Relaxed crystal structures

Bi2Ta3S6 (P63/mcm), relaxed in r2SCAN+rVV10:
{"group": "P6_3/mcm", "cell": {"a": 5.722, "c": 17.353}, "sites": [["Bi", "4d", "1/3", "2/3", 0], ["Ta", "6g", 0.326, 0, 0.25], ["S", "4e", 0, 0, 0.1577], ["S", "8h", "1/3", "2/3", 0.1617]]}

Bi2Ta3S6 (P63/mcm), relaxed in r2SCAN:
{"group": "P6_3/mcm", "cell": {"a": 5.749, "c": 17.434}, "sites": [["Bi", "4d", "1/3", "2/3", 0], ["Ta", "6g", 0.3263, 0, 0.25], ["S", "4e", 0, 0, 0.1587], ["S", "8h", "1/3", "2/3", 0.1622]]}

Ni3Bi2S2 (C2/m), relaxed in r2SCAN+rVV10:
{"group": "C2/m", "cell": {"a": 11.052, "b": 8.011, "c": 7.889, "beta": 133.75}, "sites": [["Ni", "4e", 0.25, 0.25, 0], ["Ni", "4g", 0, 0.2316, 0], ["Ni", "4i", 0.4828, 0, 0.7126], ["Bi", "4i", 0.2476, 0, 0.2443], ["Bi", "4i", 0.2708, 0, 0.7778], ["S", "8j", 0.0187, 0.2294, 0.2922]]}

Rh3Bi2S2 (C2/m), relaxed in r2SCAN+rVV10:
{"group": "C2/m", "cell": {"a": 11.293, "b": 8.353, "c": 7.973, "beta": 133.21}, "sites": [["Rh", "4e", 0.25, 0.25, 0], ["Rh", "4g", 0, 0.2427, 0], ["Rh", "4i", 0.2514, 0, 0.7577], ["Bi", "4i", -0.0005, 0, 0.2482], ["Bi", "4i", 0.4921, 0, 0.2403], ["S", "8j", 0.2236, 0.2704, 0.6884]]}

Pd3Bi2S2 (I213), relaxed in r2SCAN+rVV10:
{"group": "I2_13", "cell": {"a": 8.333}, "sites": [["Pd", "12b", 0.2806, 0, 0.25], ["Bi", "8a", 0.0046, 0.0046, 0.0046], ["S", "8a", 0.279, 0.279, 0.279]]}

Pd3Bi2S2 (C2/m), relaxed in r2SCAN+rVV10:
{"group": "C2/m", "cell": {"a": 11.823, "b": 8.316, "c": 8.278, "beta": 134.29}, "sites": [["Pd", "4e", 0.25, 0.25, 0], ["Pd", "4g", 0, 0.2238, 0], ["Pd", "4i", 0.4728, 0, 0.6957], ["Bi", "4i", 0.2477, 0, 0.2374], ["Bi", "4i", 0.2753, 0, 0.7764], ["S", "8j", 0.0245, 0.2184, 0.3068]]}

Bi2Nb3S6 (P63/mcm), relaxed in r2SCAN+rVV10:
{"group": "P6_3/mcm", "cell": {"a": 5.75, "c": 17.324}, "sites": [["Bi", "4d", "1/3", "2/3", 0], ["Nb", "6g", 0.3258, 0, 0.25], ["S", "4e", 0, 0, 0.1576], ["S", "8h", "1/3", "2/3", 0.1615]]}

Sc2BiTe (Pbcm), relaxed in r2SCAN+rVV10:
{"group": "Pbcm", "cell": {"a": 8.436, "b": 7.302, "c": 6.858}, "sites": [["Sc", "4c", 0.1257, 0.25, 0], ["Sc", "4c", 0.6237, 0.25, 0], ["Bi", "4d", 0.3737, 0.0831, 0.25], ["Te", "4d", 0.1239, 0.5837, 0.25]]}

Ni3Bi2S2 (I213), relaxed in r2SCAN+rVV10:
{"group": "I2_13", "cell": {"a": 7.945}, "sites": [["Ni", "12b", 0.2702, 0, 0.25], ["Bi", "8a", 0.004, 0.004, 0.004], ["S", "8a", 0.2708, 0.2708, 0.2708]]}
